Relaxed structures from a DFT study of these cases:
- O in place of one Ti atom in the top plane of the Ti(0001) surface
- O in place of one Ti atom 2.2 Å below the Ti(0001) surface
- O in place of one Ti atom 4.5 Å below the Ti(0001) surface

They can include metastable forms, forms that only their symmetry keeps from distorting, and reference structures, such as a clean host or a free molecule. Many lattices were held, and may come from another functional. Learned potentials proposed many of the starting structures, and made any amorphous part.

A slab (1 O and 41 Ti atoms), relaxed in rev-vdW-DF2 with the first 14 atoms held:
42
Lattice="7.7096 0 0 -3.8548 6.6767 0 0 0 25" pbc="T T F"
Ti 6.058 0.318 5.5
Ti 1.101 1.272 5.5
Ti 3.855 2.225 5.5
Ti -1.101 3.179 5.5
Ti 1.652 4.133 5.5
Ti 4.405 5.087 5.5
Ti -0.551 6.041 5.5
Ti 4.406 0.636 7.805
Ti -0.551 1.59 7.805
Ti 2.203 2.543 7.805
Ti 4.956 3.497 7.805
Ti 0 4.451 7.805
Ti 2.753 5.405 7.805
Ti -2.203 6.359 7.805
Ti 1.091 1.275 10.137
Ti 3.863 2.208 10.129
Ti -1.097 3.174 10.129
Ti 1.679 4.149 10.142
Ti -0.563 6.049 10.138
Ti 6.05 0.296 10.168
Ti 4.389 5.099 10.158
Ti 4.418 0.644 12.44
Ti -0.579 1.565 12.438
Ti 2.18 2.55 12.399
Ti 4.942 3.538 12.402
Ti 0.035 4.457 12.387
Ti -2.199 6.33 12.45
Ti 2.766 5.409 12.579
Ti 1.119 1.215 14.736
Ti 3.845 2.264 14.709
Ti -1.119 3.149 14.675
Ti 1.604 4.057 14.76
Ti -0.562 6.013 14.76
Ti 6.039 0.258 14.886
Ti 4.395 5.057 14.89
O 3.84 6.659 16.01
Ti 4.306 0.726 16.949
Ti 2.255 2.493 16.935
Ti 5.077 3.402 16.92
Ti -0.087 4.518 16.89
Ti -0.436 1.732 16.953
Ti -2.15 6.436 17.064

A slab (1 O and 41 Ti atoms), relaxed in rev-vdW-DF2 with the first 14 atoms held:
42
Lattice="7.7096 0 0 -3.8548 6.6767 0 0 0 25" pbc="T T F"
Ti 6.058 0.318 5.5
Ti 1.101 1.272 5.5
Ti 3.855 2.225 5.5
Ti -1.101 3.179 5.5
Ti 1.652 4.133 5.5
Ti 4.405 5.087 5.5
Ti -0.551 6.041 5.5
Ti 4.406 0.636 7.805
Ti -0.551 1.59 7.805
Ti 2.203 2.543 7.805
Ti 4.956 3.497 7.805
Ti 0 4.451 7.805
Ti 2.753 5.405 7.805
Ti -2.203 6.359 7.805
Ti 6.045 0.275 10.113
Ti 1.149 1.269 10.131
Ti 3.867 2.247 10.144
Ti -1.118 3.207 10.126
Ti 1.653 4.122 10.163
Ti 4.386 5.116 10.168
Ti -0.578 6.033 10.152
Ti -0.543 1.577 12.286
Ti 4.407 0.695 12.4
Ti 0.06 4.424 12.44
Ti 2.191 2.554 12.475
Ti 4.894 3.532 12.46
Ti 2.761 5.363 12.541
Ti -2.262 6.344 12.489
Ti 6.106 0.377 14.589
Ti -1.232 3.064 14.609
Ti -0.483 5.976 14.62
Ti 1.053 1.436 14.759
Ti 3.651 2.092 14.902
Ti 1.694 4.269 14.975
Ti 4.447 5.031 14.991
Ti -0.487 4.216 16.846
Ti -1.817 6.653 16.82
Ti -0.499 1.432 16.856
Ti 4.932 2.913 16.945
Ti 0.989 6.537 16.858
Ti 2.088 2.715 17.142
O 1.403 4.561 17.151

A slab (1 O and 41 Ti atoms), relaxed in rev-vdW-DF2 with the first 14 atoms held:
42
Lattice="7.7096 0 0 -3.8548 6.6767 0 0 0 25" pbc="T T F"
Ti 6.058 0.318 5.5
Ti 1.101 1.272 5.5
Ti 3.855 2.225 5.5
Ti -1.101 3.179 5.5
Ti 1.652 4.133 5.5
Ti 4.405 5.087 5.5
Ti -0.551 6.041 5.5
Ti 4.406 0.636 7.805
Ti -0.551 1.59 7.805
Ti 2.203 2.543 7.805
Ti 4.956 3.497 7.805
Ti 0 4.451 7.805
Ti 2.753 5.405 7.805
Ti -2.203 6.359 7.805
Ti 1.107 1.276 10.146
Ti 3.861 2.219 10.134
Ti -1.095 3.17 10.13
Ti -0.568 6.037 10.139
Ti 6.055 0.289 10.156
Ti 1.677 4.142 10.151
Ti 4.391 5.104 10.156
Ti 4.416 0.64 12.414
Ti -0.57 1.556 12.421
Ti 2.189 2.549 12.439
Ti 4.953 3.532 12.407
Ti 0.045 4.438 12.398
Ti -2.21 6.332 12.452
Ti 2.761 5.382 12.573
Ti 3.863 2.261 14.72
Ti -1.126 3.168 14.691
Ti -0.534 6.02 14.734
Ti 6.066 0.293 14.8
Ti 1.119 1.24 14.751
Ti 1.656 4.085 14.844
Ti 4.388 5.07 14.875
Ti 4.371 0.662 16.882
Ti -0.473 1.635 16.947
Ti 5.007 3.388 16.926
Ti -0.063 4.445 16.874
Ti 2.227 2.355 17.073
Ti -2.113 6.347 17.067
O 1.009 1.134 18.084

A slab (1 O and 41 Ti atoms), relaxed in rev-vdW-DF2 with the first 14 atoms held:
42
Lattice="7.7096 0 0 -3.8548 6.6767 0 0 0 25" pbc="T T F"
Ti 6.058 0.318 5.5
Ti 1.101 1.272 5.5
Ti 3.855 2.225 5.5
Ti -1.101 3.179 5.5
Ti 1.652 4.133 5.5
Ti 4.405 5.087 5.5
Ti -0.551 6.041 5.5
Ti 4.406 0.636 7.805
Ti -0.551 1.59 7.805
Ti 2.203 2.543 7.805
Ti 4.956 3.497 7.805
Ti 0 4.451 7.805
Ti 2.753 5.405 7.805
Ti -2.203 6.359 7.805
Ti 6.046 0.326 10.138
Ti 3.845 2.229 10.138
Ti -1.092 3.164 10.13
Ti 1.656 4.128 10.129
Ti 4.434 5.103 10.143
Ti 1.094 1.251 10.166
Ti -0.565 6.053 10.159
Ti 4.413 0.606 12.448
Ti -0.537 1.593 12.439
Ti 2.173 2.518 12.437
Ti 4.936 3.5 12.401
Ti -0.012 4.489 12.404
Ti 2.788 5.407 12.386
Ti -2.186 6.364 12.573
Ti 3.867 2.172 14.74
Ti -1.11 3.207 14.71
Ti 1.646 4.097 14.682
Ti 6.05 0.285 14.76
Ti 4.364 5.018 14.755
Ti 1.085 1.211 14.887
Ti -0.566 6.005 14.891
O 2.74 0.928 16.011
Ti 5.006 3.453 16.934
Ti 0.122 4.345 16.917
Ti 2.676 5.46 16.889
Ti -0.647 1.672 16.953
Ti 2.309 2.667 16.96
Ti 4.47 0.706 17.052

A slab (1 O and 41 Ti atoms), relaxed in rev-vdW-DF2 with the first 14 atoms held:
42
Lattice="7.7096 0 0 -3.8548 6.6767 0 0 0 25" pbc="T T F"
Ti 6.058 0.318 5.5
Ti 1.101 1.272 5.5
Ti 3.855 2.225 5.5
Ti -1.101 3.179 5.5
Ti 1.652 4.133 5.5
Ti 4.405 5.087 5.5
Ti -0.551 6.041 5.5
Ti 4.406 0.636 7.805
Ti -0.551 1.59 7.805
Ti 2.203 2.543 7.805
Ti 4.956 3.497 7.805
Ti 0 4.451 7.805
Ti 2.753 5.405 7.805
Ti -2.203 6.359 7.805
Ti 1.089 1.282 10.135
Ti 1.667 4.111 10.13
Ti 4.395 5.094 10.14
Ti 6.034 0.334 10.157
Ti 3.842 2.197 10.161
Ti -1.096 3.176 10.153
Ti -0.513 6.056 10.181
Ti -0.54 1.552 12.424
Ti 2.226 2.549 12.44
Ti 4.938 3.487 12.407
Ti 0.011 4.44 12.416
Ti 2.725 5.435 12.398
Ti -2.176 6.367 12.395
Ti 4.424 0.665 12.579
O -1.645 4.773 13.61
Ti 1.093 1.305 14.811
Ti -1.157 3.143 14.811
Ti 1.678 4.157 14.799
Ti 4.369 5.086 14.765
Ti 6.04 0.295 14.903
Ti 3.83 2.183 14.921
Ti -0.584 6.01 14.922
Ti 4.975 3.562 16.949
Ti -2.336 6.362 16.947
Ti -0.528 1.6 17.022
Ti 2.109 2.554 17.016
Ti 0.003 4.319 16.981
Ti 2.75 5.312 16.982

A slab (1 O and 41 Ti atoms), relaxed in rev-vdW-DF2 with the first 14 atoms held:
42
Lattice="7.7096 0 0 -3.8548 6.6767 0 0 0 25" pbc="T T F"
Ti 6.058 0.318 5.5
Ti 1.101 1.272 5.5
Ti 3.855 2.225 5.5
Ti -1.101 3.179 5.5
Ti 1.652 4.133 5.5
Ti 4.405 5.087 5.5
Ti -0.551 6.041 5.5
Ti 4.406 0.636 7.805
Ti -0.551 1.59 7.805
Ti 2.203 2.543 7.805
Ti 4.956 3.497 7.805
Ti 0 4.451 7.805
Ti 2.753 5.405 7.805
Ti -2.203 6.359 7.805
Ti 6.051 0.335 10.097
Ti 1.102 1.208 10.138
Ti 3.862 2.233 10.118
Ti 4.422 5.091 10.134
Ti -1.081 3.197 10.159
Ti 1.6 4.143 10.172
Ti -0.567 6.006 10.21
Ti 4.45 0.64 12.341
Ti 2.216 2.504 12.349
Ti -0.579 1.598 12.383
Ti 4.882 3.49 12.416
Ti 2.796 5.489 12.374
Ti -0.039 4.472 12.612
Ti -2.142 6.383 12.569
Ti 1.909 3.982 14.622
Ti 0.817 1.41 14.694
Ti -1.328 3.111 14.716
Ti 4.388 5.057 14.681
Ti 3.652 1.864 14.839
Ti 5.792 0.062 14.861
O 3.901 0.028 15.651
Ti 0.203 4.799 16.281
Ti -1.854 6.563 16.354
Ti -0.711 1.655 16.889
Ti 4.841 3.502 16.865
Ti 2.86 5.45 16.944
Ti 2.14 2.585 16.988
Ti 4.481 0.724 17.452

A slab (1 O and 41 Ti atoms), relaxed in rev-vdW-DF2 with the first 14 atoms held:
42
Lattice="7.7096 0 0 -3.8548 6.6767 0 0 0 25" pbc="T T F"
Ti 6.058 0.318 5.5
Ti 1.101 1.272 5.5
Ti 3.855 2.225 5.5
Ti -1.101 3.179 5.5
Ti 1.652 4.133 5.5
Ti 4.405 5.087 5.5
Ti -0.551 6.041 5.5
Ti 4.406 0.636 7.805
Ti -0.551 1.59 7.805
Ti 2.203 2.543 7.805
Ti 4.956 3.497 7.805
Ti 0 4.451 7.805
Ti 2.753 5.405 7.805
Ti -2.203 6.359 7.805
Ti 1.074 1.249 10.14
Ti 3.84 2.218 10.104
Ti -1.094 3.178 10.14
Ti 1.642 4.137 10.138
Ti 4.433 5.083 10.11
Ti -0.541 6.061 10.126
Ti 6.061 0.366 10.166
Ti 4.364 0.665 12.414
Ti 2.149 2.513 12.374
Ti 4.861 3.46 12.382
Ti 0.012 4.421 12.375
Ti 2.79 5.392 12.394
Ti -2.227 6.26 12.396
O 0.546 2.869 13.589
Ti 0.986 1.207 14.683
Ti -1.164 3.092 14.677
Ti 5.962 0.209 14.799
Ti 3.824 2.131 14.813
Ti 4.352 5.024 14.837
Ti -0.655 6.03 14.777
Ti 1.613 4.082 14.855
Ti -0.613 1.546 16.843
Ti 2.146 2.432 16.914
Ti 4.938 3.435 16.938
Ti -0.117 4.406 16.897
Ti 4.361 0.54 16.988
Ti 2.709 5.37 17.012
Ti -2.269 6.366 16.971

A slab (1 O and 41 Ti atoms), relaxed in rev-vdW-DF2 with the first 14 atoms held:
42
Lattice="7.7096 0 0 -3.8548 6.6767 0 0 0 25" pbc="T T F"
Ti 6.058 0.318 5.5
Ti 1.101 1.272 5.5
Ti 3.855 2.225 5.5
Ti -1.101 3.179 5.5
Ti 1.652 4.133 5.5
Ti 4.405 5.087 5.5
Ti -0.551 6.041 5.5
Ti 4.406 0.636 7.805
Ti -0.551 1.59 7.805
Ti 2.203 2.543 7.805
Ti 4.956 3.497 7.805
Ti 0 4.451 7.805
Ti 2.753 5.405 7.805
Ti -2.203 6.359 7.805
Ti 6.054 0.312 10.126
Ti 3.84 2.205 10.106
Ti 1.667 4.155 10.083
Ti 4.41 5.068 10.117
Ti -0.56 6.049 10.115
Ti 1.062 1.254 10.171
Ti -1.115 3.142 10.174
O 0.571 2.89 11.257
Ti 4.367 0.703 12.426
Ti 2.815 5.418 12.437
Ti -2.187 6.277 12.438
Ti 2.179 2.554 12.469
Ti 4.877 3.488 12.454
Ti 0.049 4.462 12.452
Ti 6.087 0.432 14.673
Ti 1.158 1.297 14.759
Ti 3.899 2.3 14.839
Ti -1.07 3.286 14.762
Ti 1.658 4.173 14.767
Ti 4.481 5.148 14.828
Ti -0.476 6.125 14.781
Ti -0.525 1.635 16.829
Ti 2.209 2.592 16.933
Ti 2.753 5.494 16.862
Ti 4.495 0.673 16.953
Ti 5.02 3.553 16.981
Ti 0.015 4.508 16.958
Ti -2.131 6.434 16.962
